Relaxed structures: Pmmn Ag3Sn(100) on Fm-3m BaF2(111)

4 cells of Ag3Sn(100) on 7 of BaF2(111), with [010] along [2-31]; the film is strained by −3.5% and −4.4% in the plane and +5.2% along its normal. The learned potential PET-MAD placed the film on the substrate, for up to three pairs of terminations. DFT then relaxed up to 6 Å on each side of the interface, with the rest of the substrate held and the rest of the film rigid, and the same atoms of each slab alone.

The interface (60 Ag, 42 Ba, 84 F and 20 Sn atoms), relaxed in r2SCAN+rVV10:
206
Lattice="-2.1762 11.3079 0 -8.7048 -7.5386 0 0 0 46.08" pbc="T T F"
F -6.528 -3.771 6.804
F -8.704 -0.002 6.804
F -4.352 -0.002 6.804
F -6.528 3.768 6.804
F -2.176 3.768 6.804
F -4.352 7.537 6.804
F -2.176 11.306 6.804
Ba -8.708 -2.518 7.629
Ba -4.355 -2.518 7.629
Ba -6.532 1.251 7.629
Ba -2.179 1.251 7.629
Ba -8.708 5.02 7.629
Ba -4.355 5.02 7.629
Ba -2.179 8.79 7.629
F -8.706 -5.029 8.537
F -6.529 -1.26 8.537
F -2.177 -1.26 8.537
F -8.706 2.509 8.537
F -4.353 2.509 8.537
F -6.529 6.278 8.537
F -2.177 6.278 8.537
F -8.704 -2.511 10.273
F -4.352 -2.511 10.273
F -6.528 1.258 10.273
F -2.175 1.258 10.273
F -8.704 5.028 10.273
F -4.352 5.028 10.273
F -2.175 8.797 10.273
Ba -8.709 -5.026 11.183
Ba -6.533 -1.257 11.183
Ba -2.181 -1.257 11.183
Ba -8.709 2.512 11.183
Ba -4.357 2.512 11.183
Ba -6.533 6.282 11.183
Ba -2.181 6.282 11.183
F -6.529 -3.769 12.084
F -8.705 0 12.084
F -4.352 0 12.084
F 0 0 12.084
F -6.529 3.769 12.084
F -2.176 3.769 12.084
F -4.352 7.539 12.084
F -8.705 -5.026 13.861
F -6.529 -1.256 13.861
F -2.176 -1.256 13.861
F -8.705 2.513 13.861
F -4.352 2.513 13.861
F -6.529 6.282 13.861
F -2.176 6.282 13.861
Ba -6.529 -3.769 14.749
Ba -8.705 0 14.749
Ba -4.352 0 14.749
Ba 0 0 14.749
Ba -6.529 3.769 14.749
Ba -2.176 3.769 14.749
Ba -4.352 7.539 14.749
F -8.705 -2.513 15.638
F -4.352 -2.513 15.638
F -6.529 1.256 15.638
F -2.176 1.256 15.638
F -8.705 5.026 15.638
F -4.352 5.026 15.638
F -2.176 8.795 15.638
F -6.529 -3.769 17.415
F -8.705 0 17.415
F -4.352 0 17.415
F 0 0 17.415
F -6.529 3.769 17.415
F -2.176 3.769 17.415
F -4.352 7.539 17.415
Ba -8.705 -2.513 18.303
Ba -4.352 -2.513 18.303
Ba -6.529 1.256 18.303
Ba -2.176 1.256 18.303
Ba -8.705 5.026 18.303
Ba -4.352 5.026 18.303
Ba -2.176 8.795 18.303
F -8.705 -5.026 19.192
F -6.529 -1.256 19.192
F -2.176 -1.256 19.192
F -8.705 2.513 19.192
F -4.352 2.513 19.192
F -6.529 6.282 19.192
F -2.176 6.282 19.192
F -8.705 -2.513 20.968
F -4.352 -2.513 20.968
F -6.529 1.256 20.968
F -2.176 1.256 20.968
F -8.705 5.026 20.968
F -4.352 5.026 20.968
F -2.176 8.795 20.968
Ba -2.187 -1.256 21.843
Ba -8.695 -5.026 21.863
Ba -6.533 -1.259 21.867
Ba -8.704 2.512 21.86
Ba -4.349 2.517 21.862
Ba -6.532 6.278 21.876
Ba -2.181 6.281 21.87
F -0.009 -0.008 22.747
F -6.515 -3.774 22.791
F -8.716 0.005 22.768
F -4.361 0.015 22.759
F -6.526 3.767 22.783
F -2.158 3.761 22.771
F -4.37 7.539 22.769
F -8.645 -5.056 24.516
F -6.536 -1.266 24.497
F -2.212 -1.265 24.474
F -8.696 2.552 24.507
F -4.353 2.574 24.518
F -2.229 6.27 24.511
F -6.538 6.234 24.563
Ba -8.729 0.009 25.411
Ba -4.379 0.015 25.401
Ba -0.061 -0.037 25.374
Ba -6.515 3.722 25.429
Ba -2.114 3.746 25.411
Ba -4.374 7.594 25.409
Ba -6.524 -3.747 25.453
F -8.695 -2.5 26.092
F -2.183 1.251 26.076
F -2.199 8.798 26.14
F -4.379 -2.486 26.187
F -6.536 1.245 26.158
F -8.744 4.921 26.369
F -4.3 5.072 26.356
Sn -8.901 4.49 28.649
Sn -4.062 5.326 28.637
Ag -5.113 -2.164 28.951
Sn -7.836 -1.239 29.046
Sn -2.916 -0.279 29.042
Ag -5.677 0.675 29.008
Ag -0.747 1.614 29.031
Ag -8.378 1.651 29.018
Ag -3.483 2.559 29.037
Ag -1.876 7.233 29.032
Ag -2.384 10.104 29.029
Ag -7.269 -4.048 29.119
Ag -1.36 4.433 29.104
Ag -6.743 6.311 29.097
Ag -4.539 8.165 29.089
Ag -6.233 3.516 29.157
Sn -4.047 -3.411 31.549
Ag -4.587 -0.591 31.55
Ag -7.28 0.354 31.544
Sn -10.027 1.311 31.521
Ag -2.394 1.288 31.539
Ag -8.4 -7.181 31.579
Ag -6.208 -5.322 31.572
Sn -8.947 -4.355 31.569
Ag -6.752 -2.446 31.585
Ag -9.485 -1.526 31.577
Ag -1.859 -1.512 31.565
Sn -5.13 2.255 31.562
Ag -7.857 3.204 31.586
Ag -2.956 4.151 31.595
Ag -5.676 5.079 31.607
Ag -3.472 6.939 31.583
Ag -7.289 -4.027 34.081
Ag -5.147 -2.156 34.081
Sn -7.853 -1.206 34.082
Sn -2.956 -0.264 34.082
Ag -5.689 0.68 34.081
Ag -8.377 1.627 34.081
Ag -0.792 1.623 34.081
Ag -3.481 2.57 34.081
Ag -6.235 3.498 34.081
Sn -8.941 4.448 34.082
Ag -1.339 4.44 34.081
Sn -4.044 5.39 34.082
Ag -6.777 6.334 34.081
Ag -1.881 7.277 34.081
Ag -4.569 8.223 34.081
Ag -2.427 10.094 34.081
Ag -8.399 -7.171 36.607
Ag -6.232 -5.314 36.609
Sn -8.97 -4.35 36.564
Sn -4.073 -3.408 36.564
Ag -6.786 -2.433 36.61
Ag -9.487 -1.517 36.607
Ag -1.89 -1.491 36.61
Ag -4.59 -0.575 36.607
Ag -7.32 0.34 36.609
Sn -10.058 1.304 36.564
Ag -2.424 1.283 36.609
Sn -5.162 2.246 36.564
Ag -7.874 3.221 36.61
Ag -2.978 4.163 36.61
Ag -5.678 5.079 36.607
Ag -3.512 6.937 36.609
Ag -7.289 -4.03 39.105
Ag -5.126 -2.147 39.064
Ag -5.67 0.679 39.064
Ag -8.377 1.624 39.105
Ag -0.773 1.622 39.064
Ag -3.48 2.566 39.105
Ag -6.214 3.507 39.064
Ag -1.318 4.449 39.064
Ag -6.758 6.333 39.064
Ag -1.861 7.276 39.064
Ag -4.569 8.22 39.105
Ag -2.406 10.103 39.064
Sn -7.832 -1.202 39.298
Sn -2.935 -0.259 39.298
Sn -8.92 4.452 39.298
Sn -4.023 5.395 39.298

The strained slab of Pmmn Ag3Sn(100) alone (60 Ag and 20 Sn atoms), relaxed in r2SCAN+rVV10:
80
Lattice="-2.1762 11.3079 0 -8.7048 -7.5386 0 0 0 24" pbc="T T F"
Sn -7.852 -1.227 6.873
Sn -2.955 -0.284 6.873
Sn -8.94 4.427 6.874
Sn -4.043 5.37 6.874
Ag -7.291 -4.046 6.954
Ag -5.136 -2.163 7.013
Ag -5.682 0.661 7.008
Ag -8.379 1.608 6.954
Ag -0.786 1.603 7.008
Ag -3.483 2.55 6.954
Ag -6.224 3.491 7.014
Ag -1.328 4.433 7.014
Ag -6.77 6.315 7.008
Ag -1.874 7.257 7.009
Ag -4.571 8.204 6.954
Ag -2.416 10.087 7.014
Ag -8.399 -7.177 9.498
Ag -6.207 -5.308 9.474
Sn -8.942 -4.345 9.502
Sn -4.046 -3.402 9.501
Ag -6.766 -2.446 9.477
Ag -9.487 -1.523 9.498
Ag -1.87 -1.504 9.477
Ag -4.591 -0.58 9.498
Ag -7.295 0.346 9.473
Sn -10.03 1.31 9.502
Ag -2.398 1.288 9.473
Sn -5.134 2.252 9.502
Ag -7.854 3.207 9.477
Ag -2.958 4.15 9.477
Ag -5.679 5.074 9.498
Ag -3.486 6.942 9.474
Ag -7.292 -4.034 11.998
Ag -5.15 -2.164 11.998
Sn -7.855 -1.214 11.999
Sn -2.959 -0.272 11.999
Ag -5.692 0.673 11.998
Ag -8.38 1.62 11.998
Ag -0.795 1.615 11.998
Ag -3.483 2.562 11.998
Ag -6.238 3.49 11.998
Sn -8.944 4.44 11.999
Ag -1.342 4.432 11.998
Sn -4.047 5.382 11.999
Ag -6.78 6.327 11.998
Ag -1.883 7.269 11.998
Ag -4.572 8.216 11.998
Ag -2.43 10.086 11.998
Ag -8.402 -7.178 14.524
Ag -6.235 -5.321 14.526
Sn -8.973 -4.358 14.481
Sn -4.076 -3.416 14.481
Ag -6.789 -2.441 14.527
Ag -9.49 -1.524 14.524
Ag -1.893 -1.498 14.527
Ag -4.593 -0.582 14.524
Ag -7.323 0.333 14.526
Sn -10.061 1.296 14.481
Ag -2.426 1.275 14.526
Sn -5.164 2.238 14.481
Ag -7.877 3.213 14.527
Ag -2.981 4.156 14.527
Ag -5.681 5.072 14.524
Ag -3.514 6.929 14.526
Ag -7.292 -4.037 17.022
Ag -5.129 -2.154 16.981
Ag -5.673 0.672 16.981
Ag -8.38 1.616 17.022
Ag -0.776 1.614 16.981
Ag -3.483 2.559 17.022
Ag -6.217 3.5 16.981
Ag -1.321 4.442 16.981
Ag -6.761 6.326 16.981
Ag -1.864 7.268 16.981
Ag -4.571 8.213 17.022
Ag -2.409 10.096 16.981
Sn -7.835 -1.209 17.215
Sn -2.938 -0.267 17.215
Sn -8.923 4.445 17.215
Sn -4.026 5.387 17.215
